Relaxed structures from a DFT study of these cases:
- CaTiO3 (Pnma)
- perovskite CaTiO3; stress-free
- ilmenite-type CaTiO3; stress-free
- 4H hexagonal CaTiO3; stress-free
- defect-pyrochlore CaTiO3; stress-free

They can include metastable forms, forms that only their symmetry keeps from distorting, and reference structures, such as a clean host or a free molecule. Many lattices were held, and may come from another functional. Learned potentials proposed many of the starting structures, and made any amorphous part.

A crystal, started in the ilmenite structure (CaTiO3), relaxed in PBEsol with the lattice free:
{"group": "R-3", "cell": {"a": 5.265, "c": 14.901}, "sites": [["Ca", "6c", 0, 0, 0.1365], ["O", "18f", 0.0107, 0.6111, 0.9247], ["Ti", "6c", 0, 0, 0.3504]]}

A crystal, started in the ilmenite structure (CaTiO3), loosely relaxed in r2SCAN+rVV10 with the lattice free:
{"group": "R-3", "cell": {"a": 5.272, "c": 14.932}, "sites": [["Ca", "6c", 0, 0, 0.1366], ["O", "18f", 0.0102, 0.6113, 0.9249], ["Ti", "6c", 0, 0, 0.3503]]}

A crystal, started in the ilmenite structure (CaTiO3), loosely relaxed in LDA with the lattice free:
{"group": "R-3", "cell": {"a": 5.217, "c": 14.712}, "sites": [["Ca", "6c", 0, 0, 0.1366], ["O", "18f", 0.0117, 0.6114, 0.9243], ["Ti", "6c", 0, 0, 0.3501]]}

A crystal, started in the hexagonal perovskite structure (CaTiO3), relaxed in PBEsol with the lattice free:
{"group": "P31c", "cell": {"a": 5.446, "c": 9.442}, "sites": [["Ca", "2a", 0, 0, 0.4204], ["Ca", "2b", "1/3", "2/3", 0.7145], ["O", "6c", 0.0031, 0.4092, 0.5172], ["O", "6c", 0.0924, 0.7227, 0.2671], ["Ti", "2b", "1/3", "2/3", 0.1056], ["Ti", "2b", "1/3", "2/3", 0.3885]]}

A crystal, started in the hexagonal perovskite structure (CaTiO3), loosely relaxed in r2SCAN+rVV10 with the lattice free:
{"group": "P31c", "cell": {"a": 5.453, "c": 9.43}, "sites": [["Ca", "2a", 0, 0, 0.4225], ["Ca", "2b", "1/3", "2/3", 0.7169], ["O", "6c", 0.0028, 0.41, 0.5163], ["O", "6c", 0.0949, 0.7258, 0.2664], ["Ti", "2b", "1/3", "2/3", 0.1055], ["Ti", "2b", "1/3", "2/3", 0.3888]]}

A crystal, started in the hexagonal perovskite structure (CaTiO3), loosely relaxed in LDA with the lattice free:
{"group": "P31c", "cell": {"a": 5.388, "c": 9.328}, "sites": [["Ca", "2a", 0, 0, 0.4199], ["Ca", "2b", "1/3", "2/3", 0.7154], ["O", "6c", 0.0043, 0.4083, 0.5168], ["O", "6c", 0.0922, 0.7235, 0.2661], ["Ti", "2b", "1/3", "2/3", 0.1072], ["Ti", "2b", "1/3", "2/3", 0.3906]]}

A crystal, started in the pyrochlore structure (CaTiO3), relaxed in PBEsol with the lattice free:
{"group": "I-42d", "cell": {"a": 7.052, "c": 10.007}, "sites": [["Ca", "8d", 0.0037, 0.25, 0.625], ["O", "8c", 0, 0, 0.2084], ["O", "16e", 0.2097, 0.2118, 0.0002], ["Ti", "8d", 0.0146, 0.75, 0.125]]}

A crystal, started in the pyrochlore structure (CaTiO3), loosely relaxed in r2SCAN+rVV10 with the lattice free:
{"group": "I-42d", "cell": {"a": 7.067, "c": 10.0}, "sites": [["Ca", "8d", 0.0011, 0.25, 0.625], ["O", "8c", 0, 0, 0.2088], ["O", "16e", 0.2088, 0.2094, 0.0001], ["Ti", "8d", 0.0056, 0.75, 0.125]]}

A crystal, started in the pyrochlore structure (CaTiO3), loosely relaxed in LDA with the lattice free:
{"group": "I-42d", "cell": {"a": 6.985, "c": 9.883}, "sites": [["Ca", "8d", 0.001, 0.25, 0.625], ["O", "8c", 0, 0, 0.2102], ["O", "16e", 0.2099, 0.2109, 0.0002], ["Ti", "8d", 0.0052, 0.75, 0.125]]}
